Relaxed structures from a DFT study of these cases:
- Cl on S's site with added H near the interface of amorphous HfO2 on monolayer MoS2
- Cl on S's site near the interface of amorphous HfO2 on monolayer MoS2

They can include metastable forms and reference structures, such as a clean host or a free molecule. Learned potentials proposed many of the starting structures, and made any amorphous part.

A periodic cell (ClH9Hf46Mo16O96S31, charge +1, net moment 1 μB), relaxed in r2SCAN+rVV10:
199
Lattice="12.6898 0 0 0 10.9897 0 0 0 19.6023" pbc="T T T"
S 7.786 1.51 1.444
S 1.446 1.494 1.525
S 10.972 1.512 1.501
S 6.153 4.245 1.52
S 9.371 4.221 1.499
S 12.555 4.232 1.507
S 1.442 6.997 1.505
S 4.572 7.02 1.549
S 7.755 6.974 1.474
S 10.957 6.969 1.456
S 6.182 9.725 1.488
S 3.021 9.775 1.521
S 9.374 9.763 1.466
S 12.564 9.753 1.465
S 4.59 1.511 1.573
S 3.026 4.254 1.557
Mo 6.246 0.56 2.987
Mo 9.36 0.597 3.022
Mo 7.766 3.331 3.043
Mo 9.357 6.072 3.022
Mo 12.537 6.076 3.046
Mo 7.774 8.813 3.018
Mo 10.967 8.816 2.996
Mo 2.984 0.586 3.11
Mo 12.53 0.573 3.062
Mo 1.433 3.328 3.096
Mo 10.956 3.332 3.071
Mo 4.594 3.362 3.115
Mo 3.008 6.091 3.099
Mo 6.183 6.087 3.066
Mo 1.432 8.828 3.054
Mo 4.599 8.846 3.085
S 9.374 9.719 4.529
S 1.376 1.487 4.636
S 7.769 1.497 4.591
S 10.912 1.481 4.619
S 6.214 4.27 4.626
S 9.351 4.256 4.604
S 12.526 4.265 4.63
S 1.409 7.005 4.629
S 4.614 7.014 4.641
S 7.789 7.005 4.591
S 10.927 6.997 4.56
S 2.998 9.73 4.64
S 12.524 9.711 4.581
S 6.218 9.758 4.609
S 3.008 4.277 4.668
Cl 4.487 1.571 4.821
H 8.977 10.153 6.675
H 11.163 7.24 7.04
H 4.915 1.366 7.173
H 9.082 3.42 7.182
O 2.525 1.872 7.325
H 6.309 5.433 7.346
O 11.872 10.588 7.309
O 12.104 2.532 7.362
O 12.046 7.382 7.405
O 9.127 10.8 7.375
O 6.729 6.289 7.521
Hf 10.75 1.158 7.566
O 1.617 4.686 7.631
O 3.664 6.544 7.596
O 5.607 1.073 7.78
O 5.365 3.793 7.815
O 1.748 9.531 7.848
O 8.967 2.827 7.947
O 4.183 9.849 7.949
Hf 3.633 4.668 8.294
Hf 2.669 0.233 8.36
Hf 1.068 2.824 8.385
O 10.998 4.915 8.354
Hf 12.494 9.143 8.438
O 7.536 8.939 8.48
Hf 0.093 5.73 8.589
Hf 3.224 8.097 8.634
Hf 6.783 2.663 8.672
Hf 5.973 10.161 8.782
O 1.297 7.378 9.086
O 7.458 0.637 9.279
O 0.905 1.016 9.293
Hf 7.191 6.967 9.27
O 9.13 6.435 9.426
O 10.645 8.824 9.433
Hf 9.046 10.054 9.425
O 10.434 0.693 9.458
O 5.275 8.018 9.532
O 2.946 3.186 9.602
Hf 9.61 4.404 9.65
O 7.471 4.48 9.561
O 0.555 4.188 9.937
O 3.693 5.537 10.15
O 3.068 0.153 10.312
O 0.438 9.62 10.339
O 12.137 6.51 10.436
O 5.929 2.534 10.452
O 11.08 3.176 10.63
O 5.685 10.569 10.688
O 3.035 8.258 10.755
O 8.491 2.631 10.933
O 8.396 8.521 10.862
Hf 10.175 7.335 10.983
O 6.478 6.206 11.123
Hf 1.077 0.478 11.239
Hf 0.86 7.855 11.192
Hf 10.245 1.55 11.334
Hf 4.6 6.952 11.315
O 8.815 10.92 11.33
Hf 7.015 1.028 11.411
O 10.221 5.326 11.426
Hf 2.892 3.984 11.457
Hf 6.799 4.138 11.575
Hf 12.162 4.655 11.68
Hf 3.983 10.171 11.844
O 1.475 5.449 11.954
O 1.733 2.272 12.088
O 11.624 8.233 12.142
O 11.977 0.714 12.204
O 4.842 4.226 12.278
O 5.2 8.603 12.474
O 2.03 10.232 12.5
Hf 8.223 9.281 12.776
O 4.533 0.635 12.983
O 6.832 2.415 13.013
O 8.158 4.656 13.033
O 9.252 7.379 13.003
O 1.49 7.875 13.049
O 3.732 6.536 13.144
O 7.069 10.848 13.162
O 9.76 1.687 13.303
O 12.277 3.552 13.387
O 9.922 9.815 13.529
O 12.168 6.125 13.649
O 2.74 4.014 13.677
Hf 1.758 6.063 14.008
Hf 11.033 7.926 14.084
Hf 11.132 0.342 14.165
Hf 1.294 2.576 14.161
O 5.988 5.946 14.193
Hf 8.498 3.005 14.301
Hf 5.004 7.753 14.339
Hf 5.857 0.874 14.446
Hf 8.023 6.273 14.399
O 7.156 8.305 14.395
Hf 1.569 9.438 14.403
Hf 4.604 4.463 14.456
O 12.219 9.58 14.566
O 1.68 0.527 14.675
O 3.527 9.094 14.836
O 4.742 2.486 15.124
O 9.965 6.152 15.138
Hf 11.535 4.765 15.188
O 0.906 4.551 15.336
O 12.41 1.741 15.36
O 1.334 7.521 15.391
O 7.476 1.769 15.532
O 10.151 3.255 15.472
O 7.771 4.517 15.511
O 3.397 5.813 15.48
O 5.674 10.287 15.655
O 10.135 0.527 15.828
O 9.889 8.703 15.885
O 2.226 2.581 16.119
O 11.953 6.558 16.396
O 5.214 7.788 16.362
O 7.818 6.917 16.471
O 5.251 4.489 16.594
Hf 7.055 8.882 16.598
Hf 1.242 0.706 16.73
O 1.606 9.662 16.651
Hf 3.865 9.502 16.853
Hf 11.188 2.078 17.055
Hf 4.199 2.448 17.099
Hf 10.133 7.102 17.114
O 11.796 4.083 17.171
O 8.042 10.521 17.165
O 3.308 0.517 17.299
Hf 1.19 3.974 17.308
Hf 7.166 5.06 17.332
Hf 0.786 7.722 17.261
O 12.034 0.108 17.415
Hf 10.219 10.174 17.38
Hf 7.712 1.542 17.512
Hf 3.766 5.979 17.452
O 3.034 7.904 17.805
O 5.767 1.56 17.919
O 1.585 5.917 17.857
O 11.563 8.452 17.947
O 0.504 2.201 18.022
O 7.801 3.427 18.137
O 3.214 3.989 18.053
O 5.618 9.428 18.136
O 9.713 1.259 18.207
O 9.13 5.651 18.225
O 8.895 8.495 18.248
O 5.636 6.082 18.508
H 5.812 10.29 18.533
H 9.507 4.868 18.646
H 5.795 6.879 19.029
H 8.747 8.297 19.179

A periodic cell (ClH9Hf46Mo16O96S31, net moment 2 μB), relaxed in r2SCAN+rVV10:
199
Lattice="12.6898 0 0 0 10.9897 0 0 0 19.6023" pbc="T T T"
S 1.329 1.478 1.491
S 7.668 1.464 1.525
S 10.873 1.488 1.53
S 2.918 4.233 1.512
S 6.133 4.23 1.483
S 9.3 4.195 1.516
S 12.466 4.202 1.511
S 10.881 6.947 1.462
S 1.359 6.955 1.48
S 4.51 6.994 1.529
S 7.698 6.979 1.476
S 2.954 9.703 1.468
S 12.479 9.729 1.462
S 9.293 9.751 1.49
S 4.523 1.477 1.584
S 6.111 9.765 1.552
Mo 2.878 0.53 3.01
Mo 4.531 3.371 3.016
Mo 12.464 6.048 3.043
Mo 6.125 6.063 3.043
Mo 9.285 6.053 3.031
Mo 1.364 8.783 3.023
Mo 7.706 8.798 3.046
Mo 10.894 8.792 3.003
Mo 12.458 0.548 3.06
Mo 6.128 0.558 3.144
Mo 9.282 0.565 3.067
Mo 1.353 3.297 3.089
Mo 7.701 3.308 3.067
Mo 10.881 3.316 3.091
Mo 2.933 6.054 3.068
Mo 4.532 8.814 3.079
S 1.349 1.451 4.615
S 7.73 1.492 4.649
S 10.861 1.459 4.639
S 2.962 4.216 4.636
S 6.113 4.242 4.606
S 9.281 4.244 4.625
S 12.468 4.244 4.632
S 1.354 6.972 4.611
S 4.539 6.968 4.612
S 7.712 6.97 4.595
S 10.864 6.972 4.567
S 2.922 9.716 4.606
S 9.314 9.68 4.558
S 12.476 9.678 4.565
S 6.142 9.681 4.651
Cl 4.669 1.393 5.016
H 8.976 10.118 6.656
H 11.295 7.336 6.892
H 5.05 1.224 7.143
H 9.018 3.413 7.155
O 2.493 1.955 7.273
H 6.302 5.427 7.334
O 11.898 10.619 7.295
O 12.066 2.548 7.383
O 12.122 7.437 7.384
O 9.132 10.763 7.359
Hf 10.734 1.155 7.508
O 6.713 6.281 7.54
O 1.607 4.707 7.634
O 3.663 6.551 7.62
O 5.374 3.803 7.798
O 8.931 2.836 7.936
O 1.839 9.658 7.938
O 4.255 9.766 7.87
O 5.185 1.084 8.101
Hf 2.9 0.363 8.339
Hf 3.621 4.662 8.262
Hf 1.05 2.82 8.365
O 11.017 4.935 8.355
Hf 12.583 9.201 8.421
O 7.552 8.92 8.478
Hf 0.104 5.761 8.574
Hf 3.238 8.127 8.635
Hf 6.738 2.669 8.693
Hf 5.97 10.101 8.838
O 1.298 7.431 9.075
O 7.425 0.636 9.217
O 1.016 1.034 9.29
Hf 7.202 6.963 9.271
O 10.427 0.703 9.419
O 9.13 6.416 9.421
O 10.682 8.831 9.42
Hf 9.076 10.04 9.395
O 2.97 3.174 9.591
Hf 9.622 4.389 9.628
O 7.466 4.45 9.568
O 5.298 8.038 9.563
O 0.583 4.207 9.934
O 3.705 5.526 10.139
O 3.146 0.141 10.319
O 12.165 6.514 10.436
O 0.444 9.642 10.356
O 5.933 2.53 10.486
O 11.099 3.172 10.608
O 5.745 10.539 10.744
O 3.053 8.249 10.764
O 8.511 2.616 10.927
O 8.422 8.512 10.851
Hf 10.198 7.334 10.961
O 6.493 6.2 11.122
Hf 1.129 0.477 11.213
Hf 0.872 7.873 11.188
Hf 10.276 1.537 11.303
Hf 4.606 6.929 11.317
O 8.829 10.913 11.295
Hf 7.05 1.03 11.413
Hf 2.905 3.98 11.438
O 10.242 5.322 11.403
Hf 6.816 4.138 11.585
Hf 12.184 4.655 11.661
Hf 4.013 10.152 11.865
O 1.496 5.446 11.956
O 1.767 2.269 12.085
O 11.637 8.232 12.133
O 12.011 0.721 12.177
O 4.857 4.237 12.272
O 5.229 8.579 12.48
O 2.057 10.223 12.497
Hf 8.238 9.272 12.764
O 4.554 0.614 13.01
O 6.851 2.415 13.017
O 8.19 4.649 13.028
O 9.271 7.372 12.993
O 1.505 7.87 13.046
O 3.746 6.533 13.146
O 7.114 10.857 13.173
O 9.782 1.68 13.277
O 12.304 3.554 13.373
O 9.939 9.813 13.506
O 12.188 6.127 13.65
O 2.762 4.011 13.673
Hf 1.776 6.057 14.004
Hf 11.158 0.342 14.138
Hf 1.318 2.571 14.149
Hf 11.049 7.923 14.072
O 6.014 5.934 14.181
Hf 8.526 2.996 14.294
Hf 5.025 7.737 14.341
Hf 8.049 6.267 14.396
O 7.18 8.296 14.393
Hf 1.59 9.432 14.4
Hf 5.888 0.864 14.456
Hf 4.623 4.456 14.454
O 12.24 9.579 14.544
O 1.706 0.52 14.666
O 3.55 9.083 14.833
O 4.769 2.479 15.118
O 9.992 6.147 15.132
Hf 11.56 4.76 15.181
O 12.433 1.735 15.339
O 0.93 4.546 15.33
O 1.346 7.517 15.388
O 7.509 1.764 15.532
O 10.18 3.246 15.454
O 7.798 4.51 15.503
O 3.424 5.813 15.477
O 5.696 10.277 15.662
O 10.165 0.516 15.804
O 9.923 8.688 15.868
O 2.249 2.575 16.106
O 11.98 6.532 16.413
O 5.237 7.779 16.36
O 7.845 6.905 16.466
O 5.279 4.484 16.581
Hf 7.077 8.866 16.607
O 1.63 9.656 16.644
Hf 1.269 0.699 16.718
Hf 3.891 9.495 16.853
Hf 11.214 2.066 17.04
Hf 4.223 2.441 17.091
Hf 10.162 7.094 17.112
O 8.07 10.508 17.14
O 11.819 4.067 17.159
O 3.333 0.51 17.288
Hf 1.214 3.966 17.301
Hf 7.197 5.046 17.331
Hf 0.813 7.713 17.263
O 12.061 0.099 17.392
Hf 10.247 10.166 17.361
Hf 7.733 1.525 17.512
Hf 3.794 5.972 17.454
O 1.615 5.906 17.847
O 3.053 7.895 17.79
O 5.789 1.558 17.902
O 11.589 8.45 17.93
O 0.526 2.19 18.002
O 3.24 3.98 18.036
O 7.843 3.41 18.116
O 5.645 9.396 18.142
O 9.739 1.237 18.187
O 9.155 5.642 18.217
O 8.925 8.492 18.238
O 5.665 6.059 18.494
H 5.837 10.222 18.609
H 9.528 4.878 18.676
H 5.816 6.783 19.115
H 8.789 8.315 19.176

A periodic cell (ClH9Hf46Mo16O96S31, charge -1, net moment 1 μB), relaxed in r2SCAN+rVV10:
199
Lattice="12.6898 0 0 0 10.9897 0 0 0 19.6023" pbc="T T T"
S 4.215 0.954 1.404
S 7.44 0.982 1.421
S 2.607 3.72 1.422
S 5.816 3.744 1.391
S 2.627 9.225 1.441
S 1.021 0.969 1.453
S 10.581 0.995 1.541
S 12.155 3.743 1.476
S 9.017 3.756 1.486
S 1.036 6.484 1.457
S 4.195 6.479 1.458
S 7.423 6.496 1.482
S 10.58 6.514 1.499
S 5.815 9.199 1.472
S 12.145 9.257 1.502
S 8.985 9.257 1.569
Mo 5.83 0.107 2.936
Mo 4.236 2.791 2.904
Mo 2.62 0.093 2.959
Mo 1.063 2.804 3.021
Mo 7.385 2.821 2.986
Mo 2.63 5.547 2.997
Mo 5.807 5.552 2.987
Mo 8.987 5.583 3.043
Mo 12.167 5.578 3.035
Mo 1.051 8.306 3.016
Mo 4.213 8.314 3.018
Mo 8.971 0.107 3.08
Mo 12.168 0.081 3.077
Mo 10.584 2.849 3.058
Mo 7.381 8.306 3.056
Mo 10.585 8.327 3.072
S 2.7 3.674 4.532
S 5.768 3.675 4.52
S 4.223 6.458 4.549
S 2.639 9.248 4.546
S 1.109 0.999 4.593
S 7.308 1.029 4.579
S 10.57 1.032 4.635
S 8.953 3.747 4.583
S 12.194 3.761 4.582
S 1.083 6.473 4.582
S 7.366 6.462 4.58
S 10.577 6.481 4.61
S 8.961 9.229 4.612
S 12.193 9.226 4.599
S 5.778 9.282 4.558
Cl 4.09 0.735 5.692
H 8.974 10.158 6.663
H 11.332 7.517 6.911
H 9.046 3.522 7.135
H 5.166 1.283 7.189
O 11.988 10.738 7.242
O 9.209 10.802 7.345
Hf 10.78 1.231 7.444
O 2.591 2.371 7.423
O 12.092 2.637 7.373
H 6.315 5.587 7.389
O 12.174 7.604 7.378
O 6.782 6.416 7.579
O 1.621 4.88 7.663
O 3.729 6.636 7.717
O 8.974 2.973 7.937
O 5.442 3.952 7.851
O 1.938 9.836 7.893
O 4.368 9.887 7.955
Hf 3.012 0.572 8.201
O 5.339 1.237 8.168
Hf 3.639 4.709 8.306
Hf 1.018 2.999 8.434
O 11.102 5.067 8.351
Hf 0.01 9.371 8.408
O 7.643 9.035 8.508
Hf 0.163 5.952 8.576
Hf 3.322 8.275 8.638
Hf 6.823 2.812 8.706
Hf 6.078 10.244 8.867
O 1.357 7.625 9.066
O 7.558 0.772 9.241
O 1.092 1.163 9.236
Hf 7.291 7.08 9.303
O 10.513 0.829 9.38
O 9.235 6.559 9.434
O 10.791 8.966 9.436
Hf 9.175 10.156 9.398
Hf 9.714 4.524 9.633
O 7.557 4.615 9.595
O 5.405 8.161 9.605
O 3.006 3.326 9.716
O 0.635 4.406 9.95
O 3.249 0.281 10.234
O 3.827 5.634 10.199
O 0.54 9.816 10.351
O 6.048 2.673 10.514
O 12.263 6.678 10.467
O 11.212 3.313 10.6
O 3.135 8.395 10.753
O 5.875 10.682 10.77
O 8.635 2.766 10.915
O 8.527 8.651 10.873
Hf 10.302 7.477 10.97
Hf 1.264 0.649 11.165
O 6.591 6.345 11.178
Hf 0.959 8.056 11.191
O 8.957 0.059 11.304
Hf 10.398 1.667 11.271
Hf 4.702 7.087 11.315
Hf 7.185 1.175 11.411
O 10.34 5.46 11.41
Hf 3.048 4.144 11.52
Hf 6.925 4.282 11.606
Hf 12.283 4.811 11.679
Hf 4.108 10.327 11.818
O 1.595 5.576 11.996
O 12.132 0.874 12.148
O 1.873 2.414 12.121
O 11.739 8.404 12.142
O 4.996 4.348 12.35
O 5.284 8.749 12.493
O 2.16 10.389 12.475
Hf 8.36 9.43 12.774
O 4.648 0.774 12.993
O 6.988 2.552 13.021
O 8.301 4.801 13.044
O 9.39 7.527 13.009
O 1.619 8.028 13.043
O 7.226 0.017 13.173
O 3.857 6.662 13.161
O 9.905 1.846 13.254
O 12.406 3.706 13.394
O 10.058 9.979 13.51
O 2.874 4.164 13.726
O 12.289 6.285 13.66
Hf 1.884 6.218 14.019
Hf 11.281 0.512 14.111
Hf 11.166 8.084 14.078
Hf 1.427 2.725 14.16
O 6.123 6.104 14.221
Hf 8.644 3.144 14.298
Hf 5.128 7.903 14.345
Hf 5.985 1.028 14.433
Hf 8.16 6.424 14.404
O 7.288 8.455 14.39
Hf 1.7 9.6 14.388
Hf 4.735 4.628 14.494
O 12.355 9.751 14.538
O 1.83 0.678 14.672
O 3.64 9.224 14.85
O 4.88 2.638 15.136
O 10.099 6.296 15.143
Hf 11.669 4.917 15.193
O 12.55 1.883 15.345
O 1.037 4.711 15.348
O 1.42 7.685 15.384
O 7.611 1.925 15.533
O 10.294 3.397 15.461
O 7.908 4.663 15.512
O 3.528 5.996 15.506
O 5.797 10.434 15.621
O 10.285 0.676 15.778
O 10.049 8.837 15.843
O 2.358 2.733 16.122
O 12.081 6.675 16.436
O 5.351 7.961 16.37
O 7.961 7.074 16.468
O 5.381 4.645 16.601
Hf 7.177 9.037 16.595
O 1.726 9.814 16.648
Hf 1.373 0.855 16.725
Hf 3.992 9.656 16.853
Hf 11.323 2.223 17.039
Hf 4.324 2.592 17.104
Hf 10.262 7.249 17.114
O 8.185 10.678 17.097
O 11.93 4.217 17.169
O 3.432 0.667 17.287
Hf 1.325 4.122 17.316
Hf 7.3 5.211 17.334
Hf 0.914 7.873 17.263
Hf 10.355 10.322 17.315
O 12.161 0.26 17.401
Hf 7.828 1.683 17.51
Hf 3.895 6.134 17.488
O 3.156 8.06 17.791
O 5.881 1.68 17.904
O 1.722 6.069 17.851
O 11.69 8.611 17.913
O 0.64 2.343 18.011
O 3.35 4.143 18.049
O 7.891 3.564 18.127
O 5.752 9.655 18.109
O 9.831 1.422 18.16
O 9.269 5.765 18.194
O 9.037 8.667 18.205
O 5.781 6.251 18.483
H 5.911 10.534 18.49
H 9.645 5.015 18.669
H 5.952 6.939 19.138
H 8.938 8.66 19.171

A periodic cell (ClH9Hf46Mo16O96S31, charge +1, net moment 1 μB), relaxed in r2SCAN+rVV10:
199
Lattice="12.6898 0 0 0 10.9897 0 0 0 19.6023" pbc="T T T"
S 7.78 1.346 1.435
S 1.443 1.32 1.521
S 10.962 1.345 1.49
S 6.136 4.086 1.517
S 9.36 4.069 1.482
S 12.553 4.076 1.493
S 1.44 6.837 1.509
S 7.745 6.815 1.479
S 10.951 6.815 1.458
S 6.175 9.546 1.494
S 3.017 9.609 1.531
S 9.366 9.596 1.485
S 12.555 9.583 1.469
S 4.583 1.343 1.578
S 3.025 4.087 1.561
S 4.561 6.855 1.559
Mo 6.243 0.392 2.98
Mo 9.353 0.439 3.023
Mo 7.758 3.17 3.031
Mo 10.949 3.175 3.049
Mo 9.35 5.911 3.018
Mo 12.532 5.914 3.043
Mo 7.766 8.647 3.033
Mo 10.961 8.653 3.008
Mo 2.984 0.418 3.117
Mo 12.516 0.407 3.055
Mo 1.422 3.161 3.084
Mo 4.591 3.188 3.122
Mo 3 5.931 3.105
Mo 6.175 5.923 3.072
Mo 1.424 8.666 3.063
Mo 4.591 8.68 3.098
S 9.367 9.563 4.543
S 1.355 1.314 4.619
S 7.758 1.341 4.584
S 10.907 1.339 4.604
S 6.214 4.101 4.626
S 9.347 4.091 4.588
S 12.517 4.099 4.615
S 1.398 6.841 4.633
S 7.785 6.835 4.598
S 10.922 6.827 4.564
S 6.211 9.599 4.615
S 12.514 9.556 4.589
S 2.996 4.11 4.659
S 4.607 6.846 4.651
S 2.991 9.564 4.651
Cl 4.481 1.403 4.863
H 2.879 2.448 6.447
H 8.981 10.118 6.677
H 11.243 7.476 6.932
O 2.431 2.081 7.217
H 8.985 3.432 7.15
O 11.883 10.708 7.258
O 9.123 10.794 7.35
O 12.029 2.607 7.417
H 6.244 5.456 7.402
O 12.109 7.555 7.352
Hf 10.677 1.22 7.538
O 1.555 4.761 7.64
O 6.645 6.328 7.552
O 3.586 6.657 7.635
O 5.24 3.876 7.788
O 8.917 2.837 7.917
O 4.26 9.823 7.861
O 1.873 9.808 7.985
O 5.099 1.113 8.264
Hf 3.556 4.789 8.32
O 10.981 5.029 8.347
Hf 3.074 0.491 8.397
Hf 12.605 9.327 8.405
Hf 0.93 2.948 8.499
O 7.526 8.996 8.486
Hf 0.046 5.886 8.565
Hf 6.546 2.621 8.67
Hf 3.211 8.242 8.665
Hf 5.95 10.228 8.869
O 1.251 7.551 9.069
O 7.447 0.703 9.239
O 1.086 1.13 9.278
Hf 7.163 7.056 9.261
O 10.435 0.743 9.434
O 9.074 6.453 9.427
O 10.675 8.874 9.403
Hf 9.066 10.08 9.407
O 7.429 4.423 9.549
O 2.908 3.222 9.593
Hf 9.57 4.424 9.613
O 5.261 8.107 9.585
O 0.509 4.318 9.926
O 3.675 5.571 10.192
O 3.155 0.172 10.349
O 0.4 9.748 10.355
O 5.905 2.562 10.529
O 12.152 6.585 10.45
O 11.092 3.218 10.592
O 3.02 8.305 10.785
O 5.756 10.593 10.799
O 8.41 8.566 10.854
O 8.521 2.68 11.005
Hf 10.173 7.378 10.95
O 6.472 6.243 11.1
Hf 1.131 0.534 11.213
Hf 0.828 7.98 11.189
Hf 10.274 1.592 11.326
Hf 4.595 7 11.323
O 8.839 10.961 11.31
Hf 7.07 1.091 11.441
O 10.211 5.367 11.386
Hf 2.93 4.006 11.489
Hf 6.821 4.185 11.568
Hf 12.148 4.718 11.691
Hf 4.021 10.2 11.911
O 1.483 5.422 11.983
O 1.766 2.315 12.097
O 11.602 8.3 12.133
O 12.018 0.78 12.196
O 4.865 4.272 12.301
O 5.225 8.621 12.506
O 2.032 10.26 12.494
Hf 8.228 9.319 12.774
O 6.835 2.458 13.047
O 8.174 4.699 13.04
O 9.252 7.418 12.995
O 1.465 7.902 13.043
O 4.511 0.657 13.071
O 3.724 6.581 13.146
O 7.108 10.906 13.191
O 9.782 1.719 13.303
O 12.275 3.583 13.381
O 9.925 9.858 13.527
O 12.15 6.155 13.62
O 2.774 4.033 13.7
Hf 1.776 6.094 13.999
Hf 11.153 0.381 14.149
Hf 11.03 7.964 14.073
Hf 1.303 2.611 14.159
O 6 5.977 14.197
Hf 8.514 3.042 14.3
Hf 8.033 6.31 14.4
Hf 5.007 7.767 14.36
O 7.165 8.342 14.406
Hf 1.575 9.471 14.399
Hf 5.885 0.911 14.475
Hf 4.632 4.482 14.472
O 12.226 9.61 14.561
O 1.685 0.56 14.674
O 3.538 9.131 14.831
O 9.972 6.186 15.135
O 4.77 2.519 15.158
Hf 11.544 4.801 15.177
O 0.917 4.589 15.323
O 12.425 1.782 15.362
O 1.355 7.553 15.385
O 10.166 3.293 15.474
O 7.781 4.55 15.516
O 3.427 5.858 15.479
O 7.505 1.815 15.557
O 5.688 10.322 15.675
O 10.163 0.56 15.82
O 9.896 8.735 15.877
O 2.24 2.616 16.12
O 11.965 6.599 16.377
O 5.225 7.824 16.38
O 7.83 6.949 16.476
O 5.266 4.528 16.612
Hf 7.07 8.919 16.603
O 1.616 9.697 16.646
Hf 1.252 0.742 16.729
Hf 3.876 9.541 16.853
Hf 11.203 2.118 17.05
Hf 4.208 2.48 17.118
Hf 10.144 7.134 17.106
O 11.811 4.125 17.165
Hf 0.797 7.758 17.249
O 8.059 10.561 17.166
O 3.316 0.552 17.31
Hf 1.202 4.013 17.299
Hf 7.182 5.095 17.337
O 12.05 0.144 17.421
Hf 10.234 10.209 17.362
Hf 7.725 1.58 17.532
Hf 3.784 6.02 17.455
O 1.596 5.956 17.847
O 3.044 7.943 17.81
O 5.775 1.591 17.941
O 11.57 8.482 17.942
O 0.517 2.242 18.022
O 3.223 4.032 18.058
O 5.626 9.481 18.143
O 9.728 1.301 18.204
O 7.806 3.464 18.16
O 9.156 5.677 18.224
O 8.899 8.525 18.235
O 5.659 6.127 18.514
H 5.814 10.36 18.511
H 9.535 4.891 18.634
H 5.824 6.943 19.002
H 8.768 8.361 19.174
